Relaxed structures from a DFT study of an O vacancy near the interface of SiO2 on Si3N4

They can include metastable forms and reference structures, such as a clean host or a free molecule. Learned potentials proposed many of the starting structures, and made any amorphous part.

A periodic cell (H11N81O74Si97), relaxed in r2SCAN:
263
Lattice="11.3 0 0 0 11.3 0 0.0291 0.0511 25.4063" pbc="T T T"
O 6.267 10.161 0.129
Si 6.835 8.644 0.244
N 1.763 6.458 0.303
N 10.66 7.804 0.327
Si 3.175 9.725 0.302
O 10.492 10.564 0.307
Si 9.611 2.241 0.668
O 4.977 5.923 0.757
N 4.159 8.365 0.801
O 11.078 2.911 0.897
N 1.63 9.242 0.85
Si 1.155 1.993 1.038
Si 6.13 4.84 1.099
N 3.734 11.144 1.084
N 8.302 3.104 1.297
Si 3.465 3.836 1.309
Si 9.889 6.512 1.253
Si 5.472 10.926 1.274
N 6.24 1.052 1.601
O 2.552 2.534 1.659
N 5.082 3.537 1.715
N 9.237 0.854 1.801
N 6.593 7.966 1.821
N 11.14 5.47 1.929
Si 1.467 6.115 1.92
Si 10.598 11.111 1.867
Si 7.756 1.595 2.066
N 0.662 0.864 2.2
N 2.675 4.963 2.311
Si 4.997 8.417 2.365
N 7.103 5.291 2.452
Si 1.27 9.17 2.552
Si 5.496 2.167 2.715
Si 8.018 3.888 2.812
N 9.121 7.094 2.833
N 10.946 9.745 2.832
N 5.176 10.058 2.79
Si 7.375 6.943 2.948
H 10.239 9.015 2.874
Si 3.723 11.016 2.877
N 1.442 7.519 3.042
N 7.054 2.543 3.408
Si 10.952 4.6 3.409
H 3.598 6.883 3.464
N 2.352 10.162 3.495
N 4.284 1.266 3.619
N 0.856 3.416 3.715
N 9.475 3.828 3.735
N 4.381 7.482 3.681
Si 0.691 1.684 3.811
Si 2.359 4.238 3.83
H 9.712 1.869 4.088
N 10.446 1.267 4.428
Si 9.64 6.716 4.478
N 11.14 5.982 4.59
N 6.811 7.39 4.575
N 2.399 5.661 4.72
Si 1.321 6.907 4.698
N 1.941 1.129 4.888
N 3.413 3.518 4.974
Si 3.504 1.855 5.095
N 8.426 5.553 5.091
Si 1.872 10.7 5.083
H 7.411 2.455 5.203
Si 5.227 7.205 5.15
Si 9.023 4.023 5.454
N 0.308 10.398 5.661
Si 10.268 0.303 5.768
N 9.265 7.778 5.809
Si 3.294 4.979 5.947
Si 7.783 6.844 5.907
N 8.062 2.707 5.958
N 4.856 5.657 6.008
N 1.832 7.689 6.194
N 3.058 10.134 6.222
N 8.906 10.677 6.265
H 10.835 5.015 6.372
H 5.539 10.672 6.397
N 5.05 8.268 6.549
N 4.158 1.529 6.674
N 10.158 4.317 6.658
Si 3.337 8.514 6.783
Si 9.288 9.075 6.872
Si 4.269 11.123 6.955
N 10.728 0.85 7.3
N 2.268 5.161 7.363
Si 5.784 5.265 7.421
N 6.999 6.547 7.384
Si 0.348 10.634 7.367
Si 7.461 2.481 7.546
N 6.053 3.536 7.64
Si 1.809 6.785 7.729
N 7.692 9.149 7.736
Si 7.977 10.887 7.746
Si 6.321 8.128 7.847
N 6.791 0.86 7.91
N 10.751 9.28 7.942
N 1.622 0.201 8.141
Si 4.663 2.544 8.08
Si 10.243 3.795 8.245
N 0.576 3.153 8.266
N 3.148 7.683 8.313
Si 0.521 1.489 8.403
N 8.92 2.71 8.504
Si 1.948 4.058 8.628
N 4.209 10.836 8.685
N 4.894 5.542 8.84
N 3.258 3.084 8.88
N 0.568 6.944 8.937
Si 5.657 0.364 9.229
N 8.872 11.164 9.188
Si 0.227 8.601 9.297
Si 4.284 7.014 9.434
Si 2.589 10.961 9.43
N 5.607 8.145 9.46
Si 9.397 1.464 9.592
N 10.211 4.849 9.597
H 5.267 4.984 9.6
N 5.092 1.854 9.703
N 1.686 9.541 9.867
N 11.082 1.268 9.971
H 9.362 4.82 10.143
N 1.7 4.826 10.164
Si 0.236 5.735 10.207
N 6.462 10.645 10.294
Si 3.564 2.293 10.418
N 2.41 0.988 10.668
Si 8.047 11.178 10.679
Si 5.859 9.138 10.842
N 10.891 8.684 10.889
N 8.431 1.58 10.987
N 3.853 6.497 11.032
H 8.784 7.045 11.05
Si 0.644 0.864 11.376
Si 2.919 5.021 11.351
Si 1.163 9.212 11.466
N 3.668 3.478 11.713
N 11.158 6.251 11.843
Si 9.963 7.542 11.772
O 7.034 8.744 11.932
N 4.459 9.184 11.912
N 8.701 10.757 12.236
Si 3.756 7.645 12.316
N 0.938 10.677 12.28
N 2.026 8.014 12.403
Si 9.077 1.173 12.498
N 10.779 1.603 12.605
O 2.224 5.413 12.782
O 5.607 4.749 12.939
Si 1.143 6.613 12.94
Si 7.43 9.943 13.007
N 6.085 11.075 13.035
Si 4.526 3.547 13.259
N 9.616 8.169 13.327
Si 4.606 10.258 13.318
H 10.185 8.99 13.519
O 3.256 11.138 13.524
O 5.406 2.253 13.604
O 8.042 1.642 13.685
N 4.657 7.066 13.753
Si 1.695 10.751 13.804
Si 6.01 5.974 13.92
O 7.462 6.761 13.903
Si 6.506 1.153 13.966
Si 0.112 1.896 14.146
O 1.188 3.093 14.204
O 0.832 6.878 14.523
Si 8.419 7.953 14.53
O 0.917 0.573 14.632
O 3.599 3.76 14.621
O 1.513 9.428 14.684
N 7.568 9.451 14.657
N 4.846 9.566 14.907
O 10.258 2.182 15.222
Si 4.518 7.935 15.245
O 6.192 5.179 15.336
Si 2.248 3.304 15.43
O 6.393 0.542 15.481
Si 1.529 8.02 15.463
Si 6.288 10.201 15.648
O 3.052 7.63 15.833
O 9.131 7.78 15.969
O 2.44 1.882 16.246
O 5.641 7.429 16.33
O 1.531 4.372 16.477
Si 6.333 5.998 16.722
Si 10.26 1.993 16.822
O 10.505 5.803 16.857
O 0.826 8.238 16.893
O 8.779 1.53 17.202
O 0.109 0.965 17.278
O 7.826 6.128 17.346
Si 9.308 6.813 17.251
O 6.181 9.978 17.263
Si 1.716 0.899 17.375
Si 0.216 4.676 17.43
O 2.001 10.576 17.476
O 10.592 3.369 17.568
O 5.462 5.174 17.765
Si 1.252 9.255 18.102
O 4.691 2.812 18.353
O 7.282 3.283 18.542
Si 7.985 1.822 18.569
Si 5.862 10.788 18.641
O 6.854 0.728 18.744
O 2.282 1.578 18.738
Si 5.805 3.932 18.725
O 9.668 7.549 18.667
O 11.133 9.721 18.74
O 4.401 0.175 18.764
O 0.593 5.116 18.927
Si 3.851 1.659 19.127
O 2.145 8.395 19.182
Si 9.999 8.887 19.547
O 9.035 1.597 19.769
O 8.59 9.639 19.787
O 6.063 9.864 19.965
O 5.76 4.609 20.184
O 3.923 6.609 20.291
Si 0.77 4.996 20.529
Si 2.561 7.495 20.492
O 3.967 2.135 20.666
O 1.883 3.837 20.73
O 1.372 6.461 20.941
Si 7.403 9.878 20.887
Si 4.915 5.612 21.131
O 10.627 8.791 21.054
Si 8.964 1.071 21.299
O 10.695 4.59 21.348
O 7.679 0.067 21.535
Si 3.174 3.258 21.515
O 10.242 0.132 21.625
O 2.891 8.523 21.709
O 4.041 4.546 21.999
O 5.955 6.454 22.027
O 7.316 8.72 22.024
O 8.956 2.489 22.112
Si 10.826 10.012 22.137
O 1.102 10.314 22.391
Si 10.071 3.614 22.536
O 2.684 2.446 22.799
Si 6.904 7.41 22.925
O 11.29 2.669 23.007
Si 2.172 9.24 22.954
O 8.243 6.631 23.45
O 10.075 9.497 23.47
Si 1.425 2.914 23.666
O 1.46 4.601 23.708
O 1.258 8.154 23.749
O 9.457 4.435 23.815
O 3.665 6.552 23.976
O 3.202 9.844 24.061
N 6.096 7.808 24.384
Si 2.533 5.498 24.547
Si 8.543 5.527 24.648
H 9.483 1.821 24.701
O 1.526 1.85 24.889
O 7.078 4.93 25.128
Si 4.688 7.178 25.108
Si 9.926 9.26 25.055
O 3.348 4.235 25.164
Si 1.033 7.969 25.335
O 8.413 8.899 25.382

A periodic cell (H11N81O74Si97), relaxed in r2SCAN:
263
Lattice="11.3 0 0 0 11.3 0 0.0291 0.0511 25.4063" pbc="T T T"
Si 0.961 7.935 0.031
O 6.223 10.153 0.119
Si 6.82 8.646 0.234
Si 3.186 9.723 0.328
O 10.5 10.724 0.286
N 9.09 5.773 0.37
N 1.501 6.368 0.428
N 10.641 8.064 0.454
Si 9.687 2.391 0.747
O 4.974 5.915 0.793
N 4.149 8.357 0.849
N 1.652 9.252 0.899
Si 6.141 4.809 1.044
Si 1.146 2.12 1.105
O 11.113 3.145 1.113
N 3.746 11.154 1.095
N 8.269 3.14 1.251
Si 3.498 3.866 1.322
Si 9.674 6.935 1.252
Si 5.482 10.936 1.288
N 6.275 1.045 1.625
O 2.591 2.561 1.664
N 5.104 3.519 1.693
N 9.297 0.968 1.846
N 6.61 7.991 1.834
Si 10.635 11.204 1.871
Si 7.779 1.642 2.046
Si 1.406 6.042 2.09
N 0.687 0.944 2.225
N 2.758 4.991 2.359
N 7.079 5.31 2.431
Si 5.009 8.435 2.392
Si 1.271 9.202 2.591
Si 5.533 2.185 2.723
Si 8.067 3.954 2.762
N 10.964 9.839 2.84
N 5.186 10.075 2.809
N 9.143 7.183 2.898
Si 3.736 11.04 2.891
Si 7.357 6.933 2.962
H 10.231 9.154 2.985
N 1.383 7.542 3.095
N 7.101 2.595 3.39
Si 11.11 4.67 3.389
H 3.653 6.851 3.464
N 2.369 10.182 3.518
N 4.309 1.291 3.632
N 9.565 3.923 3.648
N 4.384 7.505 3.709
N 0.932 3.421 3.796
Si 0.726 1.71 3.864
Si 2.427 4.25 3.871
H 9.716 1.785 4.028
N 10.479 1.306 4.476
Si 9.668 6.735 4.525
N 11.163 6.017 4.646
N 6.82 7.388 4.591
N 2.421 5.682 4.755
Si 1.34 6.934 4.758
N 1.976 1.136 4.928
N 3.469 3.536 5.023
Si 3.541 1.869 5.119
N 8.451 5.56 5.074
Si 1.901 10.71 5.112
H 7.437 2.495 5.174
Si 5.239 7.219 5.175
Si 9.088 4.031 5.396
N 0.333 10.396 5.676
Si 10.29 0.303 5.785
N 9.27 7.778 5.847
N 8.096 2.736 5.926
Si 7.796 6.835 5.917
Si 3.318 4.999 5.984
N 4.876 5.678 6.035
N 1.856 7.707 6.242
N 3.087 10.135 6.242
N 8.927 10.675 6.272
H 10.905 4.981 6.353
H 5.57 10.672 6.405
N 10.203 4.303 6.628
N 5.075 8.279 6.574
N 4.194 1.527 6.692
Si 3.365 8.523 6.82
Si 9.301 9.077 6.9
Si 4.301 11.123 6.967
N 10.748 0.843 7.316
N 2.29 5.172 7.393
Si 5.812 5.265 7.436
N 7.026 6.546 7.399
Si 0.367 10.629 7.384
Si 7.496 2.491 7.518
N 6.082 3.537 7.634
Si 1.837 6.793 7.766
N 7.709 9.158 7.756
Si 7.995 10.895 7.751
N 6.817 0.871 7.907
Si 6.347 8.129 7.864
N 10.765 9.278 7.959
N 1.645 0.197 8.15
Si 4.694 2.547 8.088
Si 10.27 3.792 8.221
N 0.603 3.15 8.259
N 3.181 7.683 8.345
Si 0.546 1.486 8.41
N 8.945 2.71 8.489
Si 1.969 4.054 8.64
N 4.236 10.835 8.696
N 3.283 3.084 8.885
N 4.927 5.532 8.859
N 0.59 6.948 8.961
Si 5.683 0.369 9.233
N 8.894 11.17 9.191
Si 0.242 8.602 9.314
Si 2.612 10.957 9.438
Si 4.316 7.003 9.454
N 5.636 8.134 9.475
Si 9.416 1.471 9.592
N 10.231 4.846 9.578
H 5.295 4.969 9.618
N 5.119 1.857 9.711
N 1.701 9.542 9.876
N 11.103 1.273 9.974
H 9.367 4.835 10.1
N 1.71 4.814 10.177
Si 0.248 5.727 10.213
N 6.484 10.644 10.296
Si 3.586 2.289 10.421
N 2.432 0.984 10.673
Si 8.068 11.177 10.68
Si 5.875 9.138 10.848
N 10.905 8.685 10.904
N 8.448 1.581 10.989
N 3.869 6.485 11.043
H 8.799 7.046 11.051
Si 0.663 0.859 11.378
Si 2.931 5.012 11.362
Si 1.18 9.209 11.476
N 3.684 3.47 11.716
N 11.166 6.243 11.847
Si 9.976 7.538 11.78
O 7.047 8.738 11.937
N 4.468 9.178 11.91
N 8.713 10.751 12.237
Si 3.768 7.637 12.321
N 0.958 10.675 12.285
N 2.039 8.005 12.408
Si 9.092 1.166 12.5
N 10.792 1.592 12.599
O 2.235 5.405 12.791
O 5.625 4.741 12.925
Si 1.154 6.604 12.944
Si 7.442 9.937 13.009
N 6.093 11.064 13.037
Si 4.55 3.536 13.255
N 9.622 8.16 13.336
Si 4.61 10.25 13.316
H 10.193 8.976 13.535
O 3.264 11.138 13.536
O 5.434 2.245 13.592
O 8.061 1.622 13.696
N 4.661 7.049 13.755
Si 1.703 10.745 13.815
Si 6.018 5.961 13.916
O 7.466 6.751 13.905
Si 6.521 1.14 13.968
Si 0.133 1.889 14.13
O 1.253 3.045 14.143
O 0.837 6.873 14.524
Si 8.419 7.943 14.535
O 0.895 0.549 14.642
O 3.632 3.739 14.624
O 1.531 9.418 14.69
N 7.572 9.443 14.659
N 4.845 9.542 14.895
O 10.298 2.253 15.2
Si 4.52 7.913 15.247
O 6.194 5.151 15.323
Si 2.269 3.272 15.402
O 6.387 0.526 15.481
Si 1.535 8.009 15.469
Si 6.278 10.184 15.636
O 3.055 7.614 15.842
O 9.117 7.766 15.98
O 2.426 1.857 16.24
O 5.643 7.395 16.328
O 1.524 4.345 16.417
Si 6.331 5.959 16.715
Si 10.24 2.014 16.792
O 10.501 5.765 16.797
O 0.816 8.221 16.891
O 8.723 1.599 17.091
O 0.062 0.953 17.249
Si 9.308 6.762 17.232
O 6.126 9.943 17.242
O 7.829 6.076 17.33
Si 1.671 0.89 17.367
Si 0.226 4.657 17.382
O 1.947 10.566 17.488
O 10.601 3.357 17.584
O 5.463 5.131 17.756
Si 1.197 9.245 18.107
O 4.655 2.799 18.401
Si 7.952 1.784 18.492
O 7.257 3.247 18.597
Si 5.806 10.769 18.608
O 6.813 0.698 18.653
O 2.231 1.574 18.73
O 9.69 7.455 18.662
O 11.063 9.685 18.73
O 4.353 0.165 18.762
Si 5.783 3.911 18.752
O 0.649 5.124 18.856
Si 3.794 1.643 19.145
O 2.067 8.406 19.218
Si 9.966 8.803 19.541
O 9.057 1.436 19.61
O 8.529 9.5 19.754
O 6.007 9.837 19.923
O 5.716 4.62 20.197
O 3.791 6.539 20.203
Si 0.718 4.962 20.463
Si 2.467 7.452 20.49
O 3.879 2.089 20.697
O 1.81 3.796 20.722
Si 7.347 9.807 20.838
O 1.27 6.428 20.933
Si 4.792 5.6 21.093
O 10.593 8.719 21.053
Si 8.974 0.955 21.151
O 10.606 4.528 21.186
O 7.681 11.292 21.447
O 10.269 0.056 21.506
Si 3.092 3.229 21.531
O 2.843 8.405 21.759
O 8.93 2.372 21.921
O 3.949 4.532 21.982
O 5.706 6.541 22.009
O 7.215 8.701 22.011
Si 10.824 9.963 22.099
Si 9.985 3.533 22.355
O 1.097 10.228 22.388
O 2.606 2.466 22.85
O 11.24 2.676 22.899
Si 6.765 7.389 22.881
Si 2.149 9.159 22.998
O 8.05 6.489 23.253
O 10.051 9.555 23.462
O 9.229 4.283 23.557
Si 1.315 2.959 23.657
O 1.354 4.635 23.733
O 1.221 8.118 23.845
O 3.516 6.597 24.115
O 3.185 9.797 24.083
Si 8.333 5.343 24.407
N 6.061 7.787 24.4
Si 2.389 5.513 24.635
H 9.754 1.955 24.781
O 1.339 1.959 24.933
O 6.869 4.77 24.961
Si 9.908 9.431 25.054
O 3.262 4.267 25.193
Si 4.655 7.165 25.16
O 8.4 8.986 25.38

A periodic cell (H11N81O74Si97, charge +1, net moment 1 μB), relaxed in r2SCAN:
263
Lattice="11.3 0 0 0 11.3 0 0.0291 0.0511 25.4063" pbc="T T T"
Si 0.978 7.925 0.021
O 8.384 8.915 0.008
O 6.236 10.15 0.118
Si 6.824 8.641 0.235
Si 3.186 9.723 0.32
O 10.507 10.703 0.283
N 9.056 5.82 0.366
N 1.515 6.36 0.422
N 10.649 8.035 0.44
Si 9.704 2.375 0.731
O 4.98 5.922 0.797
N 4.154 8.358 0.847
N 1.653 9.244 0.898
Si 6.133 4.808 1.042
Si 1.154 2.112 1.098
O 11.121 3.14 1.106
N 3.747 11.151 1.092
N 8.289 3.135 1.228
Si 3.5 3.86 1.32
Si 9.683 6.952 1.288
Si 5.483 10.933 1.279
N 6.272 1.047 1.61
O 2.595 2.556 1.666
N 5.107 3.525 1.703
N 9.303 0.958 1.84
N 6.614 7.99 1.842
Si 10.641 11.192 1.862
Si 7.781 1.635 2.02
Si 1.419 6.044 2.082
N 0.685 0.94 2.222
N 2.761 4.987 2.358
N 7.112 5.309 2.407
Si 5.01 8.436 2.39
Si 1.279 9.198 2.589
Si 5.538 2.18 2.719
Si 8.082 3.936 2.739
N 10.97 9.831 2.837
N 5.192 10.076 2.806
N 9.144 7.174 2.921
Si 3.741 11.039 2.887
Si 7.357 6.931 2.96
H 10.235 9.159 3.017
N 1.392 7.538 3.092
N 7.115 2.589 3.37
Si 11.116 4.673 3.381
H 3.662 6.846 3.459
N 2.375 10.18 3.515
N 4.316 1.289 3.63
N 9.565 3.934 3.637
N 4.396 7.496 3.709
N 0.934 3.424 3.793
Si 0.726 1.711 3.858
H 9.702 1.671 3.943
Si 2.432 4.248 3.87
N 10.477 1.317 4.478
N 11.176 6.014 4.647
Si 9.683 6.732 4.551
N 6.829 7.336 4.603
N 2.432 5.681 4.754
Si 1.352 6.933 4.755
N 1.975 1.137 4.922
N 3.47 3.532 5.025
Si 3.544 1.864 5.118
N 8.487 5.547 5.135
Si 1.902 10.711 5.106
H 7.429 2.475 5.172
Si 5.236 7.192 5.177
Si 9.098 3.986 5.378
N 0.335 10.391 5.672
Si 10.292 0.301 5.78
N 8.088 2.719 5.922
Si 7.808 6.828 5.948
N 9.27 7.783 5.855
Si 3.315 4.991 5.989
N 4.874 5.671 6.048
N 1.859 7.709 6.238
N 3.092 10.137 6.237
H 10.958 4.907 6.316
N 8.928 10.678 6.273
H 5.569 10.652 6.419
N 10.24 4.249 6.599
N 5.076 8.261 6.574
N 4.198 1.523 6.689
Si 3.359 8.528 6.815
Si 9.306 9.086 6.91
Si 4.302 11.123 6.973
N 10.757 0.849 7.303
N 2.282 5.173 7.39
N 7.024 6.544 7.418
Si 0.373 10.63 7.379
Si 7.489 2.487 7.519
Si 5.811 5.26 7.454
N 6.08 3.535 7.635
Si 1.833 6.797 7.765
N 7.711 9.16 7.757
Si 7.994 10.9 7.755
N 6.813 0.871 7.907
Si 6.355 8.128 7.887
N 10.767 9.285 7.959
N 1.647 0.198 8.149
Si 4.689 2.544 8.091
Si 10.26 3.796 8.224
N 0.592 3.158 8.265
N 3.186 7.685 8.34
Si 0.545 1.484 8.41
N 8.94 2.716 8.485
Si 1.969 4.063 8.648
N 4.233 10.835 8.699
N 3.275 3.082 8.881
N 4.919 5.532 8.867
N 0.591 6.954 8.956
Si 5.68 0.369 9.24
N 8.895 11.178 9.191
Si 0.241 8.609 9.317
Si 2.611 10.962 9.444
Si 4.315 7.005 9.467
N 5.634 8.137 9.483
Si 9.411 1.48 9.598
N 10.22 4.87 9.557
H 5.274 4.963 9.629
N 5.113 1.859 9.709
N 1.704 9.54 9.873
N 11.102 1.283 9.969
H 9.356 4.861 10.082
N 1.702 4.818 10.177
Si 0.243 5.738 10.213
N 6.487 10.643 10.292
Si 3.582 2.294 10.427
N 2.426 0.99 10.67
Si 8.067 11.181 10.686
N 10.904 8.691 10.903
Si 5.874 9.143 10.861
N 8.445 1.587 10.989
N 3.859 6.49 11.046
H 8.794 7.058 11.043
Si 0.658 0.865 11.385
Si 2.924 5.015 11.369
Si 1.18 9.212 11.48
N 3.679 3.475 11.715
N 11.159 6.25 11.842
Si 9.967 7.547 11.781
O 7.05 8.744 11.939
N 4.464 9.183 11.911
N 8.713 10.759 12.239
Si 3.765 7.642 12.329
N 0.959 10.68 12.281
N 2.034 8.006 12.404
Si 9.089 1.174 12.505
N 10.791 1.602 12.595
O 2.222 5.406 12.791
O 5.616 4.749 12.924
Si 1.145 6.609 12.947
Si 7.443 9.942 13.016
N 6.093 11.068 13.033
Si 4.546 3.542 13.261
N 9.615 8.165 13.336
Si 4.61 10.257 13.321
H 10.197 8.972 13.547
O 3.263 11.145 13.53
O 5.429 2.247 13.587
O 8.056 1.631 13.694
N 4.654 7.055 13.756
Si 1.703 10.752 13.816
Si 6.013 5.966 13.919
O 7.46 6.757 13.902
Si 6.516 1.145 13.97
Si 0.129 1.896 14.134
O 1.245 3.054 14.148
O 0.829 6.88 14.523
Si 8.414 7.945 14.539
O 0.89 0.554 14.637
O 3.625 3.744 14.623
O 1.531 9.42 14.682
N 7.57 9.448 14.662
N 4.843 9.548 14.897
O 10.285 2.245 15.197
O 6.187 5.155 15.324
Si 4.516 7.919 15.252
Si 2.264 3.277 15.407
O 6.384 0.53 15.48
Si 1.529 8.015 15.471
Si 6.277 10.189 15.642
O 3.049 7.619 15.843
O 9.117 7.769 15.979
O 2.422 1.86 16.238
O 5.642 7.401 16.326
O 1.522 4.351 16.422
Si 6.328 5.964 16.716
Si 10.233 2.014 16.792
O 10.503 5.775 16.801
O 0.807 8.232 16.889
O 8.721 1.593 17.101
O 0.061 0.959 17.247
Si 9.305 6.767 17.233
O 6.127 9.949 17.247
O 7.826 6.08 17.327
Si 1.669 0.895 17.368
Si 0.22 4.66 17.384
O 1.945 10.573 17.487
O 10.591 3.363 17.576
O 5.458 5.141 17.76
Si 1.192 9.254 18.105
O 4.652 2.804 18.394
Si 7.948 1.79 18.499
O 7.254 3.253 18.594
Si 5.802 10.774 18.611
O 6.812 0.702 18.668
O 2.228 1.581 18.731
Si 5.779 3.915 18.749
O 9.681 7.465 18.662
O 11.059 9.696 18.73
O 4.349 0.169 18.759
O 0.64 5.12 18.862
Si 3.793 1.648 19.14
O 2.06 8.409 19.214
Si 9.961 8.813 19.536
O 9.05 1.455 19.627
O 8.527 9.516 19.76
O 6.001 9.841 19.927
O 5.711 4.62 20.198
O 3.789 6.544 20.201
Si 0.716 4.965 20.466
Si 2.463 7.455 20.482
O 3.883 2.096 20.692
O 1.803 3.795 20.734
Si 7.342 9.819 20.838
O 1.27 6.431 20.935
O 10.59 8.726 21.049
Si 4.787 5.601 21.088
Si 8.961 0.966 21.163
O 10.606 4.534 21.202
O 10.256 0.066 21.526
Si 3.094 3.231 21.527
O 7.671 11.3 21.459
O 2.84 8.412 21.752
O 8.921 2.381 21.945
O 3.944 4.538 21.984
O 5.702 6.54 22.011
O 7.214 8.709 22.014
Si 10.815 9.967 22.095
Si 9.991 3.532 22.36
O 1.086 10.234 22.4
O 2.617 2.461 22.848
O 11.24 2.669 22.907
Si 6.76 7.396 22.868
Si 2.146 9.164 22.988
O 8.047 6.486 23.243
O 10.041 9.538 23.457
Si 1.323 2.946 23.65
O 9.257 4.29 23.586
O 1.359 4.622 23.741
O 1.224 8.114 23.839
O 3.525 6.594 24.112
O 3.183 9.794 24.081
Si 8.314 5.338 24.381
N 6.071 7.78 24.403
Si 2.403 5.501 24.625
H 9.774 1.927 24.77
O 1.35 1.946 24.93
O 6.873 4.763 24.965
Si 9.909 9.417 25.044
O 3.282 4.263 25.191
Si 4.659 7.167 25.155
